Relaxed structures: I41/amd Sn(100) on C2/m NbSb2(20-1)

6 cells of Sn(100) on 4 of NbSb2(20-1), with [001] along [1-32]; the film is strained by +0.7% and −4.8% in the plane and +1.4% along its normal. The learned potential PET-MAD placed the film on the substrate, for up to three pairs of terminations. DFT then relaxed up to 6 Å on each side of the interface, with the rest of the substrate held and the rest of the film rigid, and the same atoms of each slab alone.

The interface (Nb24Sb48Sn48), relaxed in r2SCAN+rVV10:
120
Lattice="-5.4868 7.3045 0 -9.1446 -7.3045 0 0 0 38.4" pbc="T T F"
Sb -12.808 -0.784 6.86
Sb -9.15 -0.784 6.86
Sb -5.492 -0.784 6.86
Sb -1.834 -0.784 6.86
Sb -9.149 -4.891 7.11
Sb -10.978 2.414 7.11
Sb -7.32 2.414 7.11
Sb -3.662 2.414 7.11
Nb -10.981 -2.781 7.93
Nb -7.323 -2.781 7.93
Nb -3.665 -2.781 7.93
Nb -5.494 4.524 7.93
Nb -9.149 -7.18 9.027
Nb -10.978 0.125 9.027
Nb -7.32 0.125 9.027
Nb -3.662 0.125 9.027
Sb -7.322 -5.094 9.574
Sb -9.151 2.211 9.574
Sb -5.493 2.211 9.574
Sb -1.835 2.211 9.574
Sb -12.806 -1.945 9.96
Sb -9.149 -1.945 9.96
Sb -5.491 -1.945 9.96
Sb -7.32 5.359 9.96
Sb -10.973 -0.048 11.935
Sb -7.316 -0.048 11.935
Sb -3.658 -0.048 11.935
Sb -5.487 7.257 11.935
Sb -10.973 -4.207 12.256
Sb -7.316 -4.207 12.256
Sb -9.145 3.098 12.256
Sb -5.487 3.098 12.256
Nb -12.802 -2.124 12.89
Nb -9.145 -2.124 12.89
Nb -5.487 -2.124 12.89
Nb -7.316 5.181 12.89
Nb -12.802 0.809 14.043
Nb -9.145 0.809 14.043
Nb -5.487 0.809 14.043
Nb -1.829 0.809 14.043
Sb -9.145 -4.412 14.678
Sb -10.973 2.892 14.678
Sb -7.316 2.892 14.678
Sb -3.658 2.892 14.678
Sb -10.973 -1.267 14.998
Sb -7.316 -1.267 14.998
Sb -3.658 -1.267 14.998
Sb -5.487 6.038 14.998
Sb -12.826 0.634 16.995
Sb -9.149 0.627 16.995
Sb -5.468 0.607 17.003
Sb -1.827 0.62 17.004
Sb -9.147 -3.532 17.389
Sb -5.485 -3.53 17.384
Sb -7.296 3.757 17.372
Sb -3.644 3.752 17.381
Nb -5.476 5.846 17.944
Nb -3.642 -1.469 17.954
Nb -10.985 -1.436 17.951
Nb -7.321 -1.447 17.957
Nb -9.179 -5.789 19.122
Nb -11.002 1.514 19.084
Nb -7.287 1.476 19.086
Nb -3.631 1.465 19.124
Sb -11.023 -3.712 19.899
Sb -7.362 -3.728 19.918
Sb -9.127 3.517 19.894
Sb -5.471 3.534 19.881
Sb -5.468 -0.578 19.989
Sb -1.802 -0.577 19.97
Sb -12.821 -0.509 19.96
Sb -9.166 -0.491 19.982
Sn -11.072 1.707 22.036
Sn -7.185 1.388 22.062
Sn -9.383 -5.512 22.232
Sn -3.448 1.252 22.287
Sn -11.222 -3.069 22.833
Sn -1.592 -1.21 22.843
Sn -5.196 3.676 22.846
Sn -13.06 -0.571 22.876
Sn -8.942 3.688 22.943
Sn -7.452 -3.254 22.955
Sn -5.406 -1.048 22.953
Sn -9.32 -0.696 22.955
Sn -9.211 -5.745 25.5
Sn -3.652 1.483 25.479
Sn -6.475 -4.528 25.656
Sn -6.404 0.303 25.709
Sn -10.159 0.39 25.699
Sn -8.22 2.68 25.691
Sn -11.032 -3.389 25.76
Sn -4.558 -2.159 25.786
Sn -8.31 -2.073 25.811
Sn -12.864 -0.925 25.816
Sn -1.817 -0.875 25.786
Sn -5.489 3.924 25.779
Sn -9.644 -5.151 28.721
Sn -7.8 -2.755 28.725
Sn -11.472 -2.716 28.721
Sn -5.071 -1.499 28.721
Sn -13.301 -0.281 28.721
Sn -9.629 -0.32 28.725
Sn -6.9 0.936 28.721
Sn -3.227 0.898 28.725
Sn -11.458 2.115 28.725
Sn -5.056 3.333 28.725
Sn -8.729 3.371 28.721
Sn -6.885 5.768 28.725
Sn -9.194 -5.79 31.637
Sn -6.425 -4.569 31.646
Sn -11.023 -3.355 31.637
Sn -8.254 -2.134 31.646
Sn -4.621 -2.137 31.637
Sn -12.852 -0.92 31.637
Sn -1.852 -0.917 31.646
Sn -10.082 0.301 31.646
Sn -6.45 0.298 31.637
Sn -3.681 1.518 31.646
Sn -8.279 2.733 31.637
Sn -5.51 3.953 31.646

The strained slab of I41/amd Sn(100) alone (Sn48), relaxed in r2SCAN+rVV10:
48
Lattice="-5.4868 7.3045 0 -9.1446 -7.3045 0 0 0 22.4" pbc="T T F"
Sn -9.861 -4.84 6.919
Sn -7.576 -3.001 6.925
Sn -11.69 -2.406 6.918
Sn -5.291 -1.185 6.925
Sn -9.405 -0.566 6.925
Sn -13.518 0.029 6.92
Sn -3.006 0.653 6.922
Sn -7.12 1.25 6.924
Sn -11.234 1.869 6.924
Sn -4.835 3.088 6.922
Sn -8.949 3.685 6.926
Sn -6.664 5.523 6.921
Sn -9.078 -5.876 9.655
Sn -6.519 -4.411 9.66
Sn -10.908 -3.441 9.653
Sn -4.504 -2.226 9.658
Sn -8.348 -1.976 9.661
Sn -12.736 -1.006 9.655
Sn -1.946 -0.76 9.658
Sn -6.333 0.209 9.657
Sn -10.177 0.459 9.661
Sn -3.775 1.675 9.66
Sn -8.162 2.643 9.658
Sn -5.604 4.11 9.659
Sn -9.634 -5.119 12.661
Sn -11.463 -2.684 12.661
Sn -7.79 -2.722 12.664
Sn -5.062 -1.466 12.661
Sn -9.619 -0.287 12.664
Sn -13.292 -0.249 12.661
Sn -3.218 0.93 12.664
Sn -6.891 0.968 12.661
Sn -11.448 2.147 12.664
Sn -8.719 3.403 12.661
Sn -5.047 3.365 12.664
Sn -6.876 5.8 12.664
Sn -9.184 -5.757 15.576
Sn -6.415 -4.537 15.585
Sn -11.013 -3.322 15.576
Sn -8.244 -2.102 15.585
Sn -4.612 -2.105 15.576
Sn -12.842 -0.888 15.576
Sn -1.843 -0.884 15.585
Sn -10.073 0.333 15.585
Sn -6.441 0.33 15.576
Sn -3.672 1.551 15.585
Sn -8.27 2.765 15.576
Sn -5.501 3.985 15.585
